Relaxed structures from a DFT study of one Ar atom in amorphous HfO2

They can include metastable forms, forms that only their symmetry keeps from distorting, and reference structures, such as a clean host or a free molecule. Many lattices were held, and may come from another functional. Learned potentials proposed many of the starting structures, and made any amorphous part.

A cell of the film with one added Ar (1 Ar, 36 Hf and 72 O atoms), relaxed in r2SCAN+rVV10:
109
Lattice="10.7145 0.1973 -0.1359 0.1943 10.854 0.1814 -0.1322 0.1813 10.7208" pbc="T T T"
Hf 1.64 1.303 0.176
O 6.352 2.05 0.178
O 8.412 4.245 0.229
O 2.414 8.172 0.41
Hf 6.548 9.4 0.43
O 5.854 5.961 0.528
O 3.11 10.566 0.8
Ar 4.159 3.729 1.049
O 8.54 9.423 0.981
O 0.173 7.679 1.232
O 8.588 1.226 1.256
O 10.781 5.373 1.336
O 0.42 10.663 1.336
Hf 4.137 7.082 1.357
O 0.295 2.625 1.562
O 8.507 6.7 1.623
O 2.402 5.969 1.757
O 2.548 1.906 1.86
O 6.256 8.038 1.946
O 5.948 10.622 1.925
O 6.638 3.928 2.103
Hf 1.636 9.033 2.127
Hf 6.875 1.873 2.31
Hf 1.755 4.048 2.257
Hf 3.785 0.207 2.426
Hf 6.802 5.948 2.478
O 3.601 8.673 2.545
Hf 10.14 1.417 2.625
Hf 10.155 6.615 2.825
O 4.72 5.937 2.945
O 4.867 1.834 2.963
O 8.678 2.618 3.277
O 2.199 10.594 3.549
O 0.742 7.959 3.642
Hf 6.595 9.255 3.631
O 7.809 10.879 3.698
O 3.045 3.898 3.826
O 0.389 4.773 3.904
O 8.456 5.517 3.854
O 8.843 8.009 4.124
O 6.328 7.15 4.178
O 0.475 2.263 4.331
O 10.491 10.846 4.296
O 4.997 10.213 4.415
O 6.556 2.062 4.74
Hf 9.358 3.883 4.721
Hf 4.642 2.604 4.834
Hf 4.494 6.197 4.944
Hf 10.35 8.939 5.034
Hf 1.42 0.462 5.173
Hf 7.726 0.641 5.439
Hf 1.738 3.92 5.446
O 5.321 4.383 5.364
O 2.75 2.014 5.45
Hf 7.731 6.871 5.623
O 3.777 7.985 5.618
O 2.575 5.774 5.668
O 6.97 9.124 5.694
O 8.938 2.184 5.874
O 10.659 4.223 6.303
O 0.188 7.038 6.277
O 1.245 9.385 6.335
O 8.301 5.02 6.362
Hf 4.855 9.46 6.433
O 6.002 6.453 6.504
O 9.324 9.979 6.561
O 3.303 10.719 6.643
O 0.664 1.152 7.036
O 4.83 2.257 6.993
Hf 2.185 7.377 6.987
O 6.604 0.274 7.081
O 2.429 3.546 7.329
Hf 6.076 4.451 7.365
O 8.604 7.505 7.387
Hf 10.06 5.985 7.587
Hf 2.903 1.534 7.67
Hf 9.617 2.531 7.724
O 4.261 5.609 7.845
O 5.983 8.714 7.957
Hf 7.839 9.405 8.036
O 7.425 2.878 8.12
O 3.691 8.339 8.075
Hf 0.269 10.047 8.102
O 9.187 0.674 8.345
O 1.471 5.884 8.329
O 9.822 4.279 8.609
Hf 5.924 1.579 8.757
O 1.327 8.423 8.774
O 4.238 0.306 8.855
O 6.704 5.554 8.923
Hf 3.002 4.462 9.015
Hf 5.303 7.074 9.03
O 5.044 3.585 9.086
O 1.669 10.975 9.312
O 9.616 9.358 9.375
O 2.667 2.418 9.543
O 10.094 6.497 9.638
Hf 3.07 9.532 9.641
O 7.237 8.102 9.837
O 7.266 10.863 9.76
O 10.328 2.178 9.865
O 3.432 6.337 10.114
O 4.748 8.614 10.484
Hf 10.115 4.193 10.588
Hf 6.411 4.271 10.611
O 1.536 4.467 10.591
Hf 1.319 6.599 10.581
Hf 9.255 11.186 10.606
Hf 9.009 7.848 10.718

A cell of the film with one added Ar (1 Ar, 36 Hf and 72 O atoms), relaxed in r2SCAN+rVV10:
109
Lattice="10.7145 0.1973 -0.1359 0.1943 10.854 0.1814 -0.1322 0.1813 10.7208" pbc="T T T"
Hf 10.038 4.107 -0.036
O 6.1 2.02 0.057
Hf 1.395 6.42 0.104
Hf 1.68 1.066 0.296
O 4.087 3.942 0.26
O 8.117 4.005 0.262
Hf 6.464 9.561 0.42
O 10.566 2.238 0.623
O 5.642 6.029 0.652
O 2.365 8.319 0.663
O 3.578 10.786 0.696
O 8.371 9.319 1.008
O 10.77 7.87 1.144
O 8.244 1.029 1.229
O 0.174 10.392 1.236
O 10.771 5.372 1.312
O 8.434 6.518 1.433
Hf 4.107 7.346 1.43
O 2.674 5.902 1.692
O 6.142 8.126 1.971
Hf 6.669 1.983 2.143
O 6.127 4.026 2.123
Ar 1.721 3.198 2.163
Hf 3.999 4.319 2.224
O 6.118 10.705 2.179
O 1.834 0.47 2.408
Hf 6.793 6.05 2.443
Hf 1.347 9.048 2.381
Hf 9.856 1.086 2.566
O 4.382 2.138 2.634
Hf 4.059 10.886 2.741
O 3.45 8.902 2.787
Hf 10.147 6.478 2.877
O 8.504 2.654 2.993
O 4.708 6.064 3.094
Hf 7.073 9.121 3.546
O 8.807 7.968 3.572
O 0.692 7.733 3.736
O 8.337 5.387 3.79
O 8.587 10.659 3.861
O 0.383 10.196 4.031
O 3.285 4.106 4.144
O 0.255 4.711 4.109
O 0.043 1.932 4.162
O 6.418 7.201 4.211
O 6.265 1.798 4.27
O 3.45 0.354 4.523
Hf 9.368 3.72 4.529
O 5.909 10.084 4.837
Hf 4.342 2.458 4.855
Hf 1.449 0.593 5.036
Hf 10.015 8.948 5.013
Hf 4.605 6.308 5.228
Hf 7.43 0.552 5.338
O 2.57 6.198 5.44
O 2.304 2.336 5.485
Hf 7.933 6.747 5.529
O 5.278 4.167 5.617
Hf 1.705 4.393 5.642
O 9.99 6.909 5.643
O 8.611 2.137 5.667
O 3.993 8.208 5.731
O 7.917 8.847 5.665
O 10.598 3.944 6.303
O 8.285 4.804 6.404
O 0.896 8.905 6.409
O 6.206 6.35 6.515
Hf 4.682 9.956 6.609
O 9.36 10.349 6.719
O 4.514 1.658 6.762
O 2.684 10.631 6.914
O 0.513 1.132 6.963
Hf 2.351 7.519 7.062
O 6.685 10.972 7.234
Hf 6.367 4.44 7.286
Hf 9.47 2.547 7.439
O 2.538 3.657 7.415
Hf 9.973 5.834 7.589
O 1.212 5.899 7.576
O 8.528 7.301 7.628
O 5.958 8.643 7.63
Hf 2.606 1.62 7.733
O 4.003 6.021 7.666
O 7.352 2.68 7.92
Hf 7.842 9.196 7.878
O 3.715 8.615 8.136
Hf 0.293 10.067 8.102
O 4.131 0.24 8.723
Hf 5.78 1.52 8.651
O 5.023 3.496 8.696
O 9.693 4.096 8.689
O 9.636 1.11 8.796
Hf 5.204 7.233 8.932
O 1.355 8.441 8.896
O 6.436 5.57 8.994
Hf 3.032 4.566 9.154
O 9.501 9.429 9.291
O 1.554 10.988 9.518
O 2.392 2.418 9.635
O 10.058 6.491 9.634
Hf 2.992 9.549 9.75
O 7.205 10.9 9.706
O 7.098 8.204 9.798
O 3.253 6.596 9.962
O 1.295 4.71 10.124
Hf 6.019 4.271 10.53
O 4.716 8.68 10.513
Hf 8.91 7.822 10.649
Hf 9.125 11.111 10.62

A cell of the film with one added Ar (1 Ar, 36 Hf and 72 O atoms), relaxed in r2SCAN+rVV10:
109
Lattice="10.7145 0.1973 -0.1359 0.1943 10.854 0.1814 -0.1322 0.1813 10.7208" pbc="T T T"
Hf 9.912 4.2 0.009
Hf 1.668 1.182 0.133
O 6.275 1.893 0.148
O 10.302 2.175 0.168
O 8.028 4.07 0.271
O 2.357 8.417 0.444
O 3.869 3.987 0.504
O 5.77 6.008 0.525
Hf 6.599 9.418 0.494
O 3.377 10.806 0.844
O 8.576 9.366 1.038
O 0.164 7.564 1.234
O 0.495 10.546 1.275
Hf 4.088 7.09 1.358
O 8.517 0.963 1.495
O 8.58 6.498 1.483
O 2.274 6.219 1.713
O 1.544 2.225 1.825
Hf 2.313 4.164 1.775
O 10.766 4.815 1.758
O 6.361 8.001 1.966
Hf 6.861 1.881 2.195
O 6.305 3.857 2.159
O 6.275 10.573 2.158
Hf 1.583 9.013 2.255
Hf 10.329 1.656 2.423
Hf 6.827 5.886 2.386
O 3.608 8.639 2.588
O 4.441 1.76 2.729
Hf 4.22 10.69 2.726
O 4.664 5.945 2.934
Hf 10.209 6.51 2.856
O 8.747 2.742 3.077
O 2.389 10.627 3.548
O 2.943 3.866 3.644
O 8.498 5.444 3.704
O 0.633 8.014 3.704
Hf 6.879 9.035 3.728
O 10.698 10.928 3.965
O 6.406 7.003 4.148
O 8.838 7.855 4.076
O 8.329 10.36 4.192
O 6.363 1.579 4.259
O 0.437 2.345 4.267
O 0.328 5.098 4.374
O 5.252 10.004 4.482
Hf 4.443 2.567 4.579
Hf 9.578 3.9 4.61
Hf 4.49 6.295 4.932
Hf 10.094 9.203 4.913
Ar 6.882 3.903 4.952
Hf 1.39 0.529 5.107
O 2.699 2.099 5.406
Hf 1.876 4.12 5.424
Hf 7.582 0.654 5.522
O 4.44 4.344 5.527
O 2.503 6.021 5.601
O 3.811 8.057 5.614
O 8.864 2.151 5.705
Hf 7.806 6.749 5.657
O 7.06 8.771 5.863
O 10.731 7.444 6.231
O 8.754 5.067 6.303
O 1.1 9.502 6.252
O 6.05 6.079 6.363
O 0.134 3.763 6.521
Hf 4.849 9.507 6.523
O 3.308 10.81 6.511
O 9.239 10.138 6.703
O 4.908 2.196 6.794
Hf 2.041 7.554 6.872
O 0.678 1.156 6.997
O 6.608 10.895 7.243
O 2.592 3.65 7.328
Hf 5.599 4.278 7.373
Hf 9.583 2.657 7.515
O 8.534 7.339 7.533
Hf 2.914 1.65 7.58
Hf 10.132 5.951 7.601
O 7.34 2.74 7.874
O 4.168 5.647 7.983
O 3.545 8.531 8.006
O 5.882 8.462 7.961
Hf 7.752 9.16 8.001
Hf 0.223 10.121 8.123
O 1.459 5.985 8.247
O 9.575 1.038 8.676
Hf 5.952 1.478 8.694
O 9.827 4.192 8.714
O 4.186 0.361 8.762
O 1.237 8.449 8.804
O 4.817 3.288 9.027
O 6.426 5.295 8.991
Hf 2.86 4.497 9.179
Hf 5.265 6.971 9.176
O 9.531 9.436 9.339
O 2.287 2.481 9.438
O 1.654 10.947 9.351
Hf 3.124 9.601 9.641
O 10.026 6.483 9.677
O 7.308 10.814 9.732
O 7.194 8.079 9.889
O 3.339 6.579 10.09
Hf 1.302 6.886 10.37
O 1.294 4.759 10.514
O 4.76 8.702 10.555
Hf 5.865 4.13 10.702
Hf 8.996 7.875 10.728
Hf 9.263 11.194 10.727

A cell of the film with one added Ar (1 Ar, 36 Hf and 72 O atoms), relaxed in r2SCAN+rVV10:
109
Lattice="10.7145 0.1973 -0.1359 0.1943 10.854 0.1814 -0.1322 0.1813 10.7208" pbc="T T T"
Hf 6.023 3.838 0.006
Hf 1.573 1.212 0.201
O 10.224 2.328 0.208
Hf 9.784 4.294 0.204
Hf 6.575 9.379 0.43
O 2.404 8.413 0.48
O 3.882 3.972 0.595
O 5.759 5.906 0.598
O 6.148 2.129 0.939
O 7.88 4.415 0.879
O 8.527 9.581 0.934
O 3.365 10.862 0.857
O 0.224 7.667 1.275
Hf 4.045 7.07 1.395
O 0.478 10.656 1.372
O 8.561 1.029 1.524
O 8.758 6.767 1.564
O 2.228 6.204 1.743
O 1.486 2.241 1.9
Hf 2.29 4.148 1.88
O 10.758 4.845 1.865
O 6.432 7.979 1.938
O 6.213 10.468 2.099
Hf 7.057 6.063 2.226
Hf 1.553 9.068 2.226
Hf 10.312 1.55 2.515
Hf 6.925 1.418 2.595
O 3.572 8.623 2.617
Hf 4.175 10.614 2.748
O 4.588 5.966 2.935
Hf 10.303 6.538 2.942
O 4.495 1.599 3
Ar 6.063 3.886 3.092
O 8.659 2.567 3.36
O 2.293 10.661 3.474
O 2.832 3.853 3.736
O 0.765 7.963 3.734
Hf 6.941 8.986 3.731
O 8.473 5.378 3.779
O 8.045 10.644 4.019
O 6.457 6.946 4.091
O 10.624 10.852 4.135
O 8.922 7.881 4.169
O 0.385 2.303 4.33
O 5.286 9.852 4.371
O 0.266 5.096 4.495
O 6.37 1.77 4.671
Hf 9.557 3.808 4.761
Hf 4.341 2.274 4.864
Hf 4.55 6.213 4.9
Hf 1.453 0.529 5.122
Hf 10.345 9.025 5.072
O 4.666 4.19 5.372
Hf 1.819 4.203 5.529
Hf 7.795 0.75 5.579
O 2.465 2.263 5.627
O 2.615 6.008 5.643
Hf 7.803 6.57 5.609
O 3.95 7.969 5.683
O 3.46 0.191 5.8
O 7.04 8.699 5.843
O 9.091 2.164 5.994
O 6.095 5.904 6.307
O 1.283 9.457 6.292
O 8.692 4.891 6.386
O 0.217 7.206 6.447
Hf 4.941 9.511 6.418
O 9.296 10.046 6.631
O 0.223 3.927 6.78
O 4.719 2.108 6.907
Hf 2.247 7.518 7.022
O 0.993 0.925 7.065
O 6.71 10.894 7.179
O 6.912 2.923 7.275
Hf 5.267 4.264 7.339
O 2.953 3.805 7.418
O 8.597 7.286 7.412
Hf 10.217 5.92 7.641
Hf 2.792 1.723 7.68
Hf 8.829 2.951 7.863
O 3.468 8.991 7.864
Hf 7.754 9.051 7.908
O 4.123 5.927 7.967
O 5.851 8.411 7.979
Hf 0.267 10.168 8.139
O 1.506 5.957 8.366
O 9.631 1.185 8.517
Hf 5.908 1.484 8.503
O 4.099 0.447 8.786
O 9.532 4.438 8.925
O 1.289 8.447 8.861
O 6.378 5.182 8.998
O 4.827 3.194 9.156
O 9.43 9.6 9.245
Hf 2.838 4.53 9.334
Hf 5.372 6.91 9.26
O 2.124 2.56 9.446
O 7.61 2.355 9.555
O 1.542 10.904 9.551
O 10.066 6.67 9.695
Hf 3.127 9.68 9.698
O 7.073 10.785 9.681
O 7.283 7.997 9.9
O 3.365 6.536 10.154
Hf 8.721 0.727 10.323
Hf 1.314 6.903 10.422
O 4.751 8.639 10.54
O 1.221 4.756 10.598
Hf 9.137 8.158 10.721

A cell of the film (36 Hf and 72 O atoms), relaxed in r2SCAN+rVV10:
108
Lattice="10.7145 0.1973 -0.1359 0.1943 10.854 0.1814 -0.1322 0.1813 10.7208" pbc="T T T"
Hf 9.723 4.583 0.091
Hf 8.952 7.887 0.104
O 9.864 2.46 0.256
Hf 6.406 9.466 0.316
O 3.708 3.955 0.403
O 7.756 4.513 0.362
O 5.602 5.882 0.413
O 2.393 8.604 0.398
O 8.461 9.72 0.7
O 0.145 7.805 1.123
O 0.412 10.694 1.242
Hf 3.947 6.934 1.313
O 9.033 6.263 1.384
O 1.471 2.122 1.491
O 8.396 0.98 1.602
O 7.027 7.817 1.644
Hf 2.139 4.017 1.732
O 2.061 6.202 1.869
O 6.203 3.596 1.988
O 0.066 4.372 2.018
Hf 7.029 5.68 2.026
Hf 1.535 9.192 2.176
O 6.167 10.252 2.17
Hf 10.241 1.612 2.382
O 3.676 8.618 2.501
Hf 6.873 1.776 2.662
Hf 10.669 6.608 2.683
O 4.757 5.904 2.83
O 4.739 1.437 2.888
O 8.7 2.781 3.095
O 2.336 10.756 3.226
Hf 4.384 10.342 3.344
O 2.807 3.573 3.536
O 9.212 7.983 3.468
Hf 7.312 8.966 3.491
O 0.944 8.061 3.718
O 8.18 5.336 3.769
O 10.645 10.831 3.958
O 0.445 2.295 4.144
O 6.409 7.205 4.111
O 7.913 10.909 4.112
O 0.307 5.169 4.391
Hf 9.544 3.939 4.522
O 6.443 2.25 4.641
Hf 4.345 2.368 4.647
O 5.698 9.572 4.635
Hf 4.565 6.337 4.78
Hf 1.4 0.524 4.934
Hf 10.189 9.02 5.002
O 3.584 0.161 5.057
Hf 1.889 4.18 5.34
O 4.332 4.3 5.253
O 2.536 6.051 5.471
Hf 7.714 6.511 5.542
O 8.155 8.596 5.548
O 2.495 2.173 5.637
O 9.125 2.26 5.649
O 3.78 8.08 5.575
Hf 7.621 0.967 5.703
O 8.776 4.897 6.214
O 6.024 5.721 6.15
O 1.304 9.572 6.262
O 0.093 7.298 6.386
Hf 4.804 9.578 6.515
O 0.284 3.82 6.619
O 4.899 2.215 6.723
O 9.361 10.38 6.718
Hf 2.183 7.49 6.879
O 0.728 1.109 7.008
O 6.542 10.67 6.996
O 2.873 3.861 7.314
Hf 5.003 4.265 7.253
O 6.055 8.156 7.41
Hf 9.709 2.659 7.502
O 8.45 7.061 7.461
Hf 10.054 5.882 7.594
Hf 2.642 1.836 7.661
O 7.616 2.008 7.712
O 3.945 5.936 7.843
Hf 7.888 9.029 7.777
O 4.058 11.022 7.96
O 3.741 8.492 8.055
Hf 0.263 10.113 8.168
O 1.346 6.011 8.255
Hf 5.744 1.246 8.489
O 1.377 8.504 8.717
O 9.585 4.216 8.768
O 6.077 5.062 8.869
O 9.918 1.131 8.952
O 4.549 2.978 9.024
Hf 5.303 6.98 9.048
O 9.537 9.244 9.091
O 1.676 2.766 9.212
Hf 2.644 4.646 9.247
O 7.215 10.617 9.369
O 1.863 11.034 9.4
Hf 3.358 9.688 9.595
O 9.895 6.632 9.664
O 7.147 8.034 9.664
O 3.132 6.548 10.111
O 6.649 2.066 10.327
Hf 1.165 7.124 10.256
O 4.819 10.941 10.309
Hf 8.356 0.926 10.369
Hf 0.762 1.504 10.507
Hf 5.688 3.945 10.639
O 1.083 4.936 10.551
O 4.742 8.404 10.551

A cell of the film (36 Hf and 72 O atoms), relaxed in r2SCAN+rVV10:
108
Lattice="10.7145 0.1973 -0.1359 0.1943 10.854 0.1814 -0.1322 0.1813 10.7208" pbc="T T T"
Hf 9.113 7.66 0.04
Hf 1.712 1.209 0.143
Hf 9.968 4.202 0.063
O 6.269 1.902 0.161
O 10.374 2.185 0.229
O 8.079 4.005 0.249
O 2.367 8.424 0.396
O 3.9 3.958 0.49
O 5.768 6.014 0.472
Hf 6.596 9.412 0.488
O 3.411 10.843 0.85
O 8.583 9.346 1.059
O 0.171 7.543 1.238
Hf 4.116 7.129 1.281
O 0.534 10.553 1.319
O 8.543 0.98 1.518
O 8.574 6.452 1.547
O 2.308 6.246 1.681
Hf 2.426 4.196 1.81
O 1.632 2.266 1.875
O 0.105 4.663 1.934
O 6.357 7.99 1.953
O 6.317 3.89 2.112
Hf 6.869 1.936 2.198
Hf 1.611 8.986 2.234
O 6.271 10.567 2.16
Hf 6.75 5.881 2.439
Hf 10.361 1.697 2.461
O 3.645 8.674 2.54
Hf 4.215 10.745 2.73
O 4.541 1.794 2.783
O 4.634 5.951 2.852
Hf 10.181 6.522 2.88
O 8.761 2.789 3.059
O 2.376 10.607 3.543
O 0.605 8.017 3.699
Hf 6.841 9.035 3.723
O 3.08 4.045 3.804
O 8.217 5.388 3.869
O 10.671 10.966 4.013
O 8.788 7.823 4.1
O 6.266 7.044 4.18
O 8.297 10.353 4.184
O 6.484 1.838 4.316
O 0.417 2.409 4.333
O 0.125 5.08 4.436
O 5.263 10.088 4.496
Hf 4.564 2.638 4.631
Hf 9.335 3.897 4.687
Hf 4.405 6.134 4.872
Hf 10.054 9.202 4.914
Hf 1.402 0.488 5.124
O 5.376 4.344 5.245
O 2.724 2.066 5.342
Hf 1.667 3.966 5.41
Hf 7.543 0.663 5.51
O 3.747 7.969 5.527
O 8.836 2.135 5.746
O 2.507 5.832 5.657
Hf 7.661 6.708 5.672
O 7 8.8 5.871
O 10.713 7.369 6.224
O 1.077 9.461 6.237
O 10.647 4.045 6.443
O 8.368 4.911 6.43
O 5.911 6.319 6.533
Hf 4.823 9.378 6.458
O 3.316 10.743 6.549
O 9.241 10.143 6.702
O 4.895 2.243 6.764
Hf 2.004 7.465 6.839
O 0.71 1.144 6.997
O 2.529 3.626 7.242
Hf 5.888 4.319 7.345
O 6.656 10.962 7.281
Hf 2.951 1.642 7.526
O 8.505 7.338 7.493
Hf 9.469 2.658 7.594
Hf 10.058 5.912 7.608
O 7.364 2.743 7.947
O 4.217 5.506 7.969
O 3.57 8.372 7.976
O 5.869 8.637 8.045
Hf 7.769 9.191 8.013
Hf 0.23 10.12 8.128
O 1.416 5.938 8.252
O 9.584 1.029 8.72
Hf 5.933 1.47 8.741
O 4.176 0.376 8.774
O 9.845 4.177 8.774
O 1.262 8.437 8.75
O 4.914 3.318 8.983
O 6.543 5.352 8.976
Hf 2.89 4.461 9.138
Hf 5.263 6.968 9.056
O 2.333 2.455 9.392
O 9.548 9.412 9.356
O 1.629 10.91 9.415
Hf 3.133 9.572 9.563
O 10.021 6.473 9.68
O 7.328 10.827 9.775
O 7.211 8.074 9.885
O 3.349 6.565 10.032
Hf 1.314 6.862 10.353
O 4.762 8.714 10.509
O 1.346 4.743 10.553
Hf 5.926 4.162 10.666
Hf 9.296 11.167 10.78

A cell of the film (36 Hf and 72 O atoms), relaxed in r2SCAN+rVV10:
108
Lattice="10.9357 -0.0286 -0.0295 -0.025 11.1974 -0.152 -0.031 -0.1551 10.9693" pbc="T T T"
Hf 2.23 6.052 -0.053
O 3.477 8.993 0.005
O 4.368 6.287 0.136
Hf 10.409 8.07 0.113
O 10.31 0.838 0.306
O 7.751 0.684 0.456
Hf 8.14 5.588 0.509
O 2.251 0.129 1.117
O 9.277 4.019 1.08
Hf 5.123 8.147 1.067
O 2.845 4.478 1.158
O 1.261 7.324 1.155
O 4.264 2.411 1.26
Hf 4.872 4.409 1.287
O 5.576 10.275 1.34
Hf 5.979 1.161 1.388
O 6.675 6.801 1.401
Hf 2.023 9.231 1.506
Hf 2.282 2.231 1.557
O 9.557 6.842 1.563
Hf 9.125 10.872 1.589
O 0.555 3.379 1.778
O 10.716 9.297 1.934
O 6.484 3.089 1.957
O 3.472 7.964 2.296
O 8.185 9.33 2.625
O 7.685 0.675 2.88
O 8.11 5.237 2.869
Hf 10.222 4.421 2.96
O 5.14 5.147 3.131
O 5.657 8.409 3.122
O 5.199 0.717 3.307
Hf 6.446 10.236 3.339
O 10.114 0.292 3.446
Hf 9.698 7.993 3.357
O 1.943 1.583 3.456
Hf 6.683 6.656 3.521
O 2.306 9.811 3.5
Hf 7.163 3.626 3.722
O 9.092 3.023 3.863
O 10.674 6.245 3.95
Hf 3.728 8.347 4.34
Hf 0.887 11.018 4.259
O 0.769 4.073 4.461
O 2.791 6.458 4.636
O 8.142 7.458 4.577
O 10.705 9.169 4.677
O 4.131 3.101 4.81
Hf 8.798 1.157 4.867
Hf 5.008 1.324 5.143
O 6.876 2.211 5.101
O 6.611 5.033 5.094
O 5.298 7.094 5.107
O 7.227 10.923 5.099
Hf 4.314 5.179 5.208
O 4.881 10.078 5.197
O 0.231 1.556 5.344
Hf 1.996 2.647 5.266
Hf 1.043 5.84 5.529
O 3.052 0.81 5.67
O 2.759 8.71 6.062
O 9.456 10.97 6.201
O 2.613 4.483 6.268
O 1.092 10.682 6.463
O 9.141 2.335 6.624
O 0.173 7.313 6.648
Hf 6.795 6.37 6.699
Hf 10.523 9.28 6.729
Hf 6.437 10.153 6.797
Hf 3.167 10.426 6.822
O 7.114 8.334 7.023
O 4.922 5.577 7.074
O 5.364 0.905 7.203
O 8.534 5.425 7.22
Hf 10.779 1.201 7.299
O 1.585 2.306 7.395
O 0.416 4.926 7.394
O 4.79 9.651 7.914
Hf 8.432 3.482 8.123
O 6.437 3.835 8.106
O 9.468 8.284 8.168
Hf 2.099 4.071 8.308
Hf 10.147 6.293 8.275
O 7.485 10.393 8.514
O 10.61 10.825 8.558
Hf 5.57 2.098 8.782
O 6.549 6.6 8.755
O 2.729 10.811 8.855
O 10.005 2.085 9.034
O 4.012 3.385 8.988
O 3.022 5.78 8.984
O 7.543 1.86 9.113
Hf 5.061 5.299 9.139
Hf 7.638 8.37 9.201
O 9.326 4.5 9.63
Hf 8.79 0.344 9.763
O 0.473 6.791 9.772
Hf 4.48 10.101 9.849
O 1.089 4.356 10.057
O 8.739 6.888 10.129
O 5.934 8.7 10.236
Hf 1.156 -0.014 10.279
O 5.228 0.771 10.314
O 1.513 1.971 10.611
O 6.274 4.469 10.738
O 0.866 9.326 10.666
O 8.92 9.489 10.671
Hf 10.634 3.07 10.774

A cell of the film with one added Ar (1 Ar, 36 Hf and 72 O atoms), relaxed in r2SCAN+rVV10:
109
Lattice="10.9357 -0.0286 -0.0295 -0.025 11.1974 -0.152 -0.031 -0.1551 10.9693" pbc="T T T"
Hf 2.205 5.993 -0.011
O 3.51 9.084 0.027
Hf 10.395 8.07 0.111
O 4.349 6.285 0.15
O 10.321 0.858 0.298
O 7.78 0.722 0.459
Hf 8.133 5.584 0.512
O 2.22 0.148 1.125
O 9.261 4.011 1.089
O 1.268 7.33 1.145
Hf 5.128 8.154 1.058
O 2.838 4.46 1.202
O 4.272 2.411 1.261
Hf 4.874 4.41 1.309
O 5.629 10.288 1.339
Hf 6.004 1.175 1.391
O 6.665 6.785 1.403
Hf 2.021 9.242 1.482
Hf 2.284 2.233 1.562
O 9.551 6.838 1.563
Hf 9.143 10.881 1.59
O 0.545 3.376 1.783
O 10.715 9.291 1.926
O 6.482 3.105 1.983
O 3.473 7.959 2.27
O 8.202 9.34 2.622
O 7.711 0.687 2.887
O 8.109 5.237 2.886
Hf 10.214 4.424 2.957
O 5.121 5.164 3.146
O 5.669 8.411 3.103
O 5.217 0.728 3.298
Hf 6.463 10.24 3.338
O 10.147 0.282 3.445
Hf 9.709 7.999 3.355
O 2.33 9.85 3.432
O 1.952 1.603 3.46
Hf 6.684 6.657 3.525
Hf 7.171 3.625 3.748
O 9.096 3.023 3.872
O 10.681 6.244 3.933
Hf 3.747 8.359 4.29
Hf 0.918 10.998 4.272
O 0.753 4.069 4.467
O 8.146 7.474 4.563
O 2.781 6.476 4.661
O 10.733 9.171 4.68
O 4.127 3.109 4.817
Hf 8.825 1.148 4.859
Hf 5.01 1.334 5.126
O 6.878 2.201 5.115
O 6.599 5.034 5.107
O 5.297 7.105 5.113
O 7.276 10.911 5.094
Hf 4.297 5.187 5.217
O 4.934 10.085 5.155
O 0.231 1.541 5.343
Hf 1.986 2.649 5.261
Hf 1.027 5.828 5.528
O 3.047 0.801 5.638
O 2.73 8.841 5.9
O 9.465 10.953 6.218
O 2.597 4.478 6.279
O 1.093 10.692 6.497
O 9.148 2.33 6.614
O 0.102 7.28 6.618
Hf 6.769 6.367 6.712
Hf 10.529 9.275 6.739
Hf 6.45 10.142 6.771
Hf 3.178 10.475 6.818
O 7.14 8.325 7.027
O 4.894 5.584 7.088
O 5.338 0.88 7.183
O 8.51 5.415 7.223
Hf 10.778 1.192 7.302
O 1.593 2.277 7.385
O 0.409 4.916 7.414
O 4.791 9.645 7.885
Hf 8.425 3.464 8.116
O 6.426 3.825 8.105
O 9.499 8.286 8.208
Hf 2.076 4.023 8.328
Hf 10.112 6.268 8.28
Ar 2.244 8.163 8.423
O 7.465 10.389 8.513
O 10.616 10.826 8.571
Hf 5.565 2.079 8.76
O 6.522 6.596 8.761
O 2.795 10.947 8.872
O 10.001 2.083 9.027
O 4.008 3.343 8.973
O 3.018 5.686 9.041
O 7.542 1.836 9.077
Hf 5.057 5.264 9.153
Hf 7.634 8.366 9.195
O 9.293 4.485 9.636
Hf 8.793 0.331 9.757
O 0.404 6.705 9.825
Hf 4.523 10.134 9.829
O 1.065 4.32 10.072
O 8.707 6.886 10.138
O 5.936 8.697 10.229
Hf 1.179 0.006 10.275
O 5.269 0.787 10.322
O 1.516 1.983 10.61
O 6.262 4.455 10.746
O 0.852 9.335 10.655
O 8.91 9.501 10.672
Hf 10.608 3.04 10.79
